Relaxed structures: Fm-3m NaH(100) on P63mc AlN(10-10)

4 cells of NaH(100) on 3 of AlN(10-10), with [001] along [0001]; the film is strained by +4.5% and −2.2% in the plane and −0.1% along its normal. The learned potential PET-MAD placed the film on the substrate, for up to three pairs of terminations. DFT then relaxed up to 6 Å on each side of the interface, with the rest of the substrate held and the rest of the film rigid, and the same atoms of each slab alone.

The strained slab of Fm-3m NaH(100) alone (32 H and 32 Na atoms), relaxed in r2SCAN+rVV10:
64
Lattice="0 4.9718 0 -9.3047 0 0 0 0 30.24" pbc="T T F"
H -9.245 1.44 6.818
Na -6.912 1.447 6.818
H -4.596 1.439 6.809
Na -2.264 1.438 6.826
Na -9.242 3.917 6.83
H -6.922 3.925 6.808
Na -4.594 3.926 6.824
H -2.266 3.922 6.804
Na -9.246 1.434 9.195
H -6.922 1.444 9.193
Na -4.596 1.438 9.192
H -2.274 1.44 9.194
H -9.251 3.929 9.198
Na -6.92 3.928 9.193
H -4.597 3.93 9.198
Na -2.27 3.926 9.192
H -9.248 1.436 11.552
Na -6.922 1.436 11.552
H -4.596 1.436 11.552
Na -2.269 1.436 11.552
Na -9.248 3.922 11.552
H -6.922 3.922 11.552
Na -4.596 3.922 11.552
H -2.269 3.922 11.552
Na -9.248 1.436 13.929
H -6.922 1.436 13.929
Na -4.596 1.436 13.929
H -2.269 1.436 13.929
H -9.248 3.922 13.929
Na -6.922 3.922 13.929
H -4.596 3.922 13.929
Na -2.269 3.922 13.929
H -9.248 1.436 16.307
Na -6.922 1.436 16.307
H -4.596 1.436 16.307
Na -2.269 1.436 16.307
Na -9.248 3.922 16.307
H -6.922 3.922 16.307
Na -4.596 3.922 16.307
H -2.269 3.922 16.307
Na -9.248 1.436 18.684
H -6.922 1.436 18.684
Na -4.596 1.436 18.684
H -2.269 1.436 18.684
H -9.248 3.922 18.684
Na -6.922 3.922 18.684
H -4.596 3.922 18.684
Na -2.269 3.922 18.684
H -9.244 1.439 21.048
H -4.592 1.439 21.048
H -6.918 3.925 21.048
H -2.266 3.925 21.048
Na -6.914 1.443 21.054
Na -2.261 1.443 21.054
Na -9.24 3.929 21.054
Na -4.587 3.929 21.054
Na -9.248 1.436 23.418
H -6.926 1.435 23.436
Na -4.595 1.436 23.418
H -2.274 1.435 23.436
H -9.252 3.92 23.436
Na -6.921 3.922 23.418
H -4.6 3.92 23.436
Na -2.269 3.922 23.418
